Relaxed surfaces of Ca3SnTe4 (P4/mmm)

Miller indices refer to the conventional cell with roughly a = 4.4 Å, c = 12.6 Å. A slab's termination, or an adsorbate's site, needn't be the most stable one. Unless it was free, the lattice is the bulk crystal's, which may come from another functional.

A (110) slab (12 Ca, 4 Sn and 16 Te atoms), relaxed in PBEsol:
32
Lattice="6.2944 0 0 0 12.6377 0 0 0 24.4616" pbc="T T F"
Te 3.147 0 7.419
Te 0 3.136 7.443
Te 0 9.502 7.443
Te 3.147 6.319 7.491
Ca 0 0 7.663
Ca 3.147 3.122 7.65
Sn 0 6.319 7.678
Ca 3.147 9.515 7.65
Sn 3.147 6.319 10.455
Ca 3.147 0 10.589
Ca 0 3.151 10.585
Te 0 6.319 10.603
Ca 0 9.487 10.585
Te 0 0 10.73
Te 3.147 3.168 10.709
Te 3.147 9.47 10.709
Te 3.147 0 13.731
Te 0 3.168 13.753
Te 0 9.47 13.753
Ca 0 0 13.873
Ca 3.147 3.151 13.877
Te 3.147 6.319 13.859
Ca 3.147 9.487 13.877
Sn 0 6.319 14.007
Ca 3.147 0 16.798
Ca 0 3.122 16.811
Sn 3.147 6.319 16.784
Ca 0 9.515 16.811
Te 0 0 17.042
Te 3.147 3.136 17.018
Te 0 6.319 16.971
Te 3.147 9.502 17.018

A (001) slab (3 Ca, 1 Sn and 4 Te atoms), relaxed in PBEsol with the first 4 atoms held:
8
Lattice="4.4508 0 0 0 4.4508 0 0 0 24.4986" pbc="T T F"
Ca 0 0 10.67
Te 2.225 2.225 10.67
Te 0 0 13.83
Ca 2.225 2.225 13.823
Te 0 0 7.463
Ca 2.225 2.225 7.618
Sn 0 0 16.806
Te 2.225 2.225 16.914

A (111) slab (24 Ca, 8 Sn and 32 Te atoms), relaxed in PBEsol:
64
Lattice="6.2944 0 0 0 26.0474 0 0 0 27.2357" pbc="T T F"
Te 3.147 6.262 7.479
Sn 0 6.385 7.72
Te 0 9.269 8.238
Te 3.147 22.355 8.152
Ca 3.147 9.189 8.452
Ca 0 22.491 8.451
Te 3.147 12.279 8.931
Te 0 25.429 9.014
Ca 0 12.254 9.211
Ca 3.147 25.272 9.164
Te 0 15.298 9.717
Te 3.147 2.298 9.791
Ca 3.147 15.235 9.909
Ca 0 2.267 10.025
Sn 3.147 5.374 10.245
Te 0 5.401 10.47
Te 3.147 18.317 10.519
Sn 0 18.244 10.721
Ca 3.147 21.467 11.141
Ca 0 8.447 11.31
Te 0 21.446 11.301
Te 3.147 8.416 11.393
Ca 3.147 11.499 12.019
Ca 0 24.544 12.08
Te 3.147 24.512 12.137
Te 0 11.478 12.158
Ca 0 14.569 12.791
Ca 3.147 1.535 12.863
Te 3.147 14.543 12.879
Te 0 1.533 13.004
Sn 3.147 17.665 13.395
Te 0 17.629 13.564
Te 3.147 4.616 13.672
Sn 0 4.58 13.841
Te 3.147 20.711 14.232
Te 0 7.701 14.356
Ca 3.147 7.676 14.445
Ca 0 20.71 14.373
Te 3.147 10.767 15.078
Te 0 23.78 15.098
Ca 0 10.746 15.217
Ca 3.147 23.748 15.156
Te 0 13.829 15.842
Te 3.147 0.798 15.935
Ca 3.147 13.798 15.926
Ca 0 0.778 16.095
Sn 3.147 4.001 16.514
Te 0 3.928 16.717
Te 3.147 16.843 16.766
Sn 0 16.871 16.991
Ca 3.147 19.977 17.211
Ca 0 7.01 17.326
Te 0 19.947 17.445
Te 3.147 6.946 17.518
Ca 3.147 9.991 18.024
Ca 0 23.02 18.071
Te 3.147 22.863 18.222
Te 0 9.966 18.304
Ca 0 13.056 18.783
Ca 3.147 25.801 18.785
Te 3.147 12.975 18.998
Te 0 25.938 19.084
Sn 3.147 15.86 19.515
Te 0 15.983 19.756

A (111) slab (12 Ca, 4 Sn and 16 Te atoms), relaxed in PBEsol with the first 12 atoms held:
32
Lattice="6.2944 0 0 3.1472 13.0237 0 0 0 26.4723" pbc="T T F"
Te 3.147 10.742 11.327
Ca 6.294 10.742 11.327
Te 3.147 0.785 12.091
Ca 6.294 0.778 12.089
Sn 3.147 3.85 12.854
Te 6.294 3.85 12.854
Te 3.147 6.915 13.618
Ca 6.294 6.922 13.62
Ca 3.147 9.982 14.381
Te 6.294 9.982 14.381
Ca 3.147 0.017 15.143
Te 6.294 0.024 15.145
Te 3.147 8.512 7.447
Ca 6.294 8.669 7.729
Te 6.294 11.623 8.224
Ca 3.147 11.454 8.369
Te 6.294 1.525 8.997
Ca 3.147 1.534 9.16
Sn 6.294 4.421 10.002
Te 3.147 4.543 9.957
Ca 3.147 7.668 10.466
Te 6.294 7.672 10.59
Te 3.147 3.062 16.13
Sn 6.294 3.046 16.305
Ca 3.147 6.24 16.59
Te 6.294 6.155 16.731
Ca 6.294 9.172 17.313
Te 3.147 9.189 17.512
Ca 3.147 12.249 18.069
Te 6.294 12.181 18.228
Sn 3.147 2.008 18.854
Te 6.294 2.151 19.067

A (112) slab (12 Ca, 4 Sn and 16 Te atoms), relaxed in PBEsol with the first 16 atoms held:
32
Lattice="6.2944 0 0 0 14.1184 0 0 0 27.6971" pbc="T T F"
Te 0 1.447 11.736
Sn 3.147 1.447 11.736
Ca 0 8.506 11.736
Te 3.147 8.506 11.736
Ca 0 4.281 13.147
Te 3.147 4.275 13.144
Te 0 11.334 13.145
Ca 3.147 11.328 13.141
Sn 0 0.044 14.553
Te 3.147 0.044 14.553
Te 0 7.103 14.553
Ca 3.147 7.103 14.553
Te 0 2.871 15.961
Ca 3.147 2.878 15.964
Ca 0 9.925 15.959
Te 3.147 9.931 15.962
Te 3.147 7.158 7.522
Ca 0 7.265 7.825
Te 0 10.063 8.904
Ca 3.147 9.894 9.002
Te 0 5.645 10.345
Ca 3.147 5.808 10.317
Te 3.147 12.762 10.304
Ca 0 12.741 10.45
Ca 0 5.665 17.222
Te 3.147 5.62 17.421
Te 0 12.655 17.469
Sn 3.147 12.404 17.621
Ca 3.147 8.451 18.656
Te 0 8.383 18.772
Sn 0 11.091 19.899
Te 3.147 11.105 20.193

A (113) slab (15 Ca, 5 Sn and 20 Te atoms), relaxed in PBEsol with the first 24 atoms held:
40
Lattice="6.2944 0 0 3.1472 15.7751 0 0 0 30.7781" pbc="T T F"
Te 3.147 6.357 11.922
Ca 6.294 6.357 11.922
Te 3.147 1.942 12.553
Ca 6.294 1.948 12.557
Sn 3.147 13.303 13.183
Te 6.294 13.303 13.183
Ca 3.147 8.883 13.809
Te 6.294 8.888 13.814
Ca 3.147 4.473 14.444
Te 6.294 4.473 14.444
Ca 3.147 0.064 15.078
Te 6.294 0.058 15.074
Te 3.147 11.419 15.704
Sn 6.294 11.419 15.704
Te 3.147 7.005 16.335
Ca 6.294 6.999 16.331
Te 3.147 2.59 16.965
Ca 6.294 2.59 16.965
Te 6.294 13.95 17.595
Ca 3.147 13.956 17.599
Sn 3.147 9.536 18.226
Te 6.294 9.536 18.226
Ca 3.147 5.116 18.852
Te 6.294 5.121 18.856
Te 3.147 5.738 7.566
Ca 6.294 5.794 7.869
Te 6.294 8.372 9.41
Ca 3.147 8.194 9.482
Te 6.294 3.727 10.052
Ca 3.147 3.909 10.098
Te 3.147 10.803 11.273
Ca 6.294 10.751 11.412
Ca 3.147 0.709 19.344
Te 6.294 0.634 19.53
Te 3.147 7.615 20.742
Sn 6.294 7.405 20.767
Ca 6.294 3.231 21.272
Te 3.147 3.132 21.358
Sn 3.147 5.639 22.895
Te 6.294 5.656 23.149
